Relaxed structures: F-43m LiZnP(110) on Fd-3m Si(110)

3 cells of LiZnP(110) on 3 of Si(110), with [1-1-2] along [1-1-2]; the film is strained by −4.5% and −4.5% in the plane and +1.9% along its normal. The learned potential PET-MAD placed the film on the substrate, for up to three pairs of terminations. DFT then relaxed up to 6 Å on each side of the interface, with the rest of the substrate held and the rest of the film rigid, and the same atoms of each slab alone.

The interface (6 H, 33 Li, 33 P, 72 Si and 33 Zn atoms), relaxed in r2SCAN+rVV10:
177
Lattice="3.8403 5.431 0 -7.6806 5.431 0 0 0 60.48" pbc="T T F"
H 0.008 2.223 7.688
H -5.749 4.58 7.688
H -1.909 4.58 7.688
H 1.932 4.58 7.688
H -3.832 7.654 7.688
H 0.008 7.654 7.688
Si 0.008 1.355 8.905
Si -5.753 5.451 8.904
Si -1.913 5.451 8.904
Si 1.927 5.451 8.904
Si -3.832 6.786 8.905
Si 0.008 6.786 8.905
Si -3.835 2.723 10.804
Si 0.006 2.723 10.804
Si -5.754 4.077 10.803
Si -1.914 4.077 10.803
Si 1.927 4.077 10.803
Si -3.835 8.154 10.804
Si 0.004 1.359 12.717
Si -5.758 5.435 12.718
Si -1.918 5.435 12.718
Si 1.922 5.435 12.718
Si -3.836 6.79 12.717
Si 0.004 6.79 12.717
Si -3.84 2.716 14.632
Si 0 2.716 14.632
Si -5.76 4.073 14.632
Si -1.92 4.073 14.632
Si 1.92 4.073 14.632
Si -3.84 8.146 14.632
Si 0 1.358 16.552
Si -5.76 5.431 16.552
Si -1.92 5.431 16.552
Si 1.92 5.431 16.552
Si -3.84 6.789 16.552
Si 0 6.789 16.552
Si -3.84 2.716 18.472
Si 0 2.716 18.472
Si -5.76 4.073 18.472
Si -1.92 4.073 18.472
Si 1.92 4.073 18.472
Si -3.84 8.146 18.472
Si 0 1.358 20.392
Si -5.76 5.431 20.392
Si -1.92 5.431 20.392
Si 1.92 5.431 20.392
Si -3.84 6.789 20.392
Si 0 6.789 20.392
Si -3.84 2.716 22.312
Si 0 2.716 22.312
Si -5.76 4.073 22.312
Si -1.92 4.073 22.312
Si 1.92 4.073 22.312
Si -3.84 8.146 22.312
Si 0 1.358 24.232
Si -5.76 5.431 24.232
Si -1.92 5.431 24.232
Si 1.92 5.431 24.232
Si -3.84 6.789 24.232
Si 0 6.789 24.232
Si 1.963 4.08 26.115
Si -3.832 8.13 26.149
Si -0.036 8.132 26.142
Si 0.034 2.745 26.18
Si -1.943 4.035 26.154
Si -1.936 9.511 26.165
Si 2.004 5.529 27.934
Si -0.051 6.634 27.948
Si -2.002 5.342 28.094
Si -5.756 5.442 28.103
Si -3.839 6.79 28.077
Si 0.061 1.449 28.162
Si -0.038 7.918 29.844
Si 2.076 4.324 29.869
Si -1.911 9.368 29.928
Si 0.082 3.037 29.996
Si -2.081 4 30.041
Si -3.918 8.129 29.991
Li 0.098 0.549 31.661
P -0.14 6.842 31.878
P -5.441 4.858 32.03
Zn 1.556 5.203 32.044
Zn -4.827 7.152 32.014
Li -2.316 7.834 32.082
P 0.757 2.864 32.209
Zn -3.34 3.754 32.204
Li -0.979 4.617 32.224
P 2.764 5.673 34.113
Li 0.871 7.155 34.056
P -3.604 7.554 34.142
Zn -2.947 9.82 34.057
Zn -0.428 2.487 34.197
Li 2.084 3.415 34.155
Li -4.271 5.278 34.159
P -2.235 4.009 34.262
Zn -1.677 6.27 34.286
Li 0.185 0.71 36.175
P 0.879 2.99 36.22
Zn -3.556 3.537 36.233
P -5.521 4.841 36.18
Zn 1.556 5.264 36.173
P -0.342 6.693 36.199
Zn -4.846 7.102 36.22
Li -2.355 8.014 36.217
Li -1.013 4.403 36.272
Zn -0.367 2.585 38.262
Li 2.139 3.472 38.263
P -2.308 3.934 38.263
Li -4.261 5.282 38.263
P 2.813 5.745 38.263
Zn -1.647 6.206 38.262
Li 0.859 7.093 38.263
P -3.588 7.555 38.263
Zn -2.927 9.827 38.262
Li 0.219 0.756 40.312
P 0.893 3.029 40.313
Zn -3.567 3.49 40.312
Li -1.061 4.377 40.312
P -5.508 4.84 40.313
Zn 1.553 5.301 40.312
P -0.387 6.65 40.313
Zn -4.847 7.111 40.312
Li -2.341 7.998 40.312
Zn -0.367 2.585 42.362
Li 2.139 3.472 42.362
P -2.308 3.934 42.362
Li -4.261 5.282 42.362
P 2.813 5.745 42.362
Zn -1.647 6.206 42.362
Li 0.859 7.093 42.362
P -3.588 7.555 42.362
Zn -2.927 9.827 42.362
Li 0.219 0.756 44.412
P 0.893 3.029 44.413
Zn -3.567 3.49 44.412
Li -1.061 4.377 44.412
P -5.508 4.84 44.413
Zn 1.553 5.301 44.412
P -0.387 6.65 44.413
Zn -4.847 7.111 44.412
Li -2.341 7.998 44.412
Zn -0.367 2.585 46.462
Li 2.139 3.472 46.462
P -2.308 3.934 46.462
Li -4.261 5.282 46.462
P 2.813 5.745 46.462
Zn -1.647 6.206 46.462
Li 0.859 7.093 46.462
P -3.588 7.555 46.462
Zn -2.927 9.827 46.462
Li 0.209 0.752 48.504
P 0.885 3.026 48.496
Zn -3.573 3.487 48.493
Li -1.071 4.373 48.504
P -5.516 4.837 48.496
Zn 1.547 5.297 48.493
P -0.395 6.647 48.496
Zn -4.853 7.107 48.493
Li -2.351 7.993 48.504
Li 2.169 3.481 50.489
Li -4.232 5.292 50.489
Li 0.889 7.102 50.489
Zn -0.319 2.601 50.605
P -2.276 3.945 50.568
P 2.844 5.755 50.568
Zn -1.599 6.221 50.605
P -3.556 7.565 50.568
Zn -2.879 9.842 50.605
Zn -3.879 3.381 52.189
Zn 1.241 5.191 52.189
Zn -5.159 7.001 52.189
P 0.85 3.015 52.68
P -5.551 4.825 52.68
P -0.43 6.636 52.68
Li 0.098 0.714 52.866
Li -1.182 4.334 52.866
Li -2.462 7.955 52.866

The strained slab of F-43m LiZnP(110) alone (33 Li, 33 P and 33 Zn atoms), relaxed in r2SCAN+rVV10:
99
Lattice="3.8403 5.431 0 -7.6806 5.431 0 0 0 34.56" pbc="T T F"
Li 0.087 0.699 6.735
Li -1.194 4.32 6.733
Li -2.474 7.941 6.734
P 0.856 3.008 6.927
P -5.545 4.818 6.928
P -0.424 6.628 6.928
Zn -3.876 3.371 7.446
Zn 1.244 5.181 7.446
Zn -5.156 6.992 7.445
Zn -0.322 2.591 9.013
Zn -1.602 6.212 9.013
Zn -2.882 9.832 9.013
Li 2.163 3.47 9.135
P -2.276 3.937 9.068
Li -4.237 5.28 9.135
P 2.844 5.747 9.068
Li 0.884 7.091 9.135
P -3.556 7.558 9.068
Li 0.211 0.744 11.129
P 0.889 3.02 11.133
Zn -3.568 3.481 11.143
Li -1.068 4.364 11.13
P -5.512 4.83 11.133
Zn 1.552 5.291 11.143
P -0.391 6.64 11.133
Zn -4.848 7.101 11.143
Li -2.349 7.985 11.13
Zn -0.366 2.576 13.182
Li 2.139 3.463 13.182
P -2.307 3.926 13.182
Li -4.261 5.273 13.182
P 2.813 5.736 13.182
Zn -1.646 6.197 13.182
Li 0.859 7.084 13.182
P -3.587 7.546 13.182
Zn -2.927 9.818 13.182
Li 0.219 0.748 15.232
P 0.893 3.02 15.232
Zn -3.567 3.482 15.231
Li -1.061 4.368 15.232
P -5.508 4.831 15.232
Zn 1.554 5.292 15.231
P -0.387 6.641 15.232
Zn -4.847 7.102 15.231
Li -2.341 7.989 15.232
Zn -0.366 2.576 17.281
Li 2.139 3.463 17.282
P -2.307 3.926 17.282
Li -4.261 5.273 17.282
P 2.813 5.736 17.282
Zn -1.646 6.197 17.281
Li 0.859 7.084 17.282
P -3.587 7.546 17.282
Zn -2.927 9.818 17.281
Li 0.219 0.748 19.332
P 0.893 3.02 19.332
Zn -3.567 3.482 19.331
Li -1.061 4.368 19.332
P -5.508 4.831 19.332
Zn 1.554 5.292 19.331
P -0.387 6.641 19.332
Zn -4.847 7.102 19.331
Li -2.341 7.989 19.332
Zn -0.366 2.576 21.381
Li 2.139 3.463 21.382
P -2.307 3.926 21.382
Li -4.261 5.273 21.382
P 2.813 5.736 21.382
Zn -1.646 6.197 21.381
Li 0.859 7.084 21.382
P -3.587 7.546 21.382
Zn -2.927 9.818 21.381
Li 0.209 0.743 23.423
P 0.885 3.017 23.416
Zn -3.573 3.478 23.412
Li -1.071 4.364 23.423
P -5.515 4.828 23.416
Zn 1.548 5.288 23.412
P -0.395 6.638 23.416
Zn -4.853 7.099 23.412
Li -2.351 7.985 23.423
Li 2.169 3.472 25.408
Li -4.232 5.283 25.408
Li 0.889 7.093 25.408
Zn -0.319 2.592 25.524
P -2.276 3.936 25.487
P 2.844 5.746 25.487
Zn -1.599 6.213 25.524
P -3.556 7.556 25.487
Zn -2.879 9.834 25.524
Zn -3.879 3.372 27.109
Zn 1.242 5.182 27.109
Zn -5.159 6.992 27.109
P 0.85 3.006 27.599
P -5.55 4.816 27.599
P -0.43 6.627 27.599
Li 0.098 0.705 27.785
Li -1.182 4.325 27.785
Li -2.462 7.946 27.785
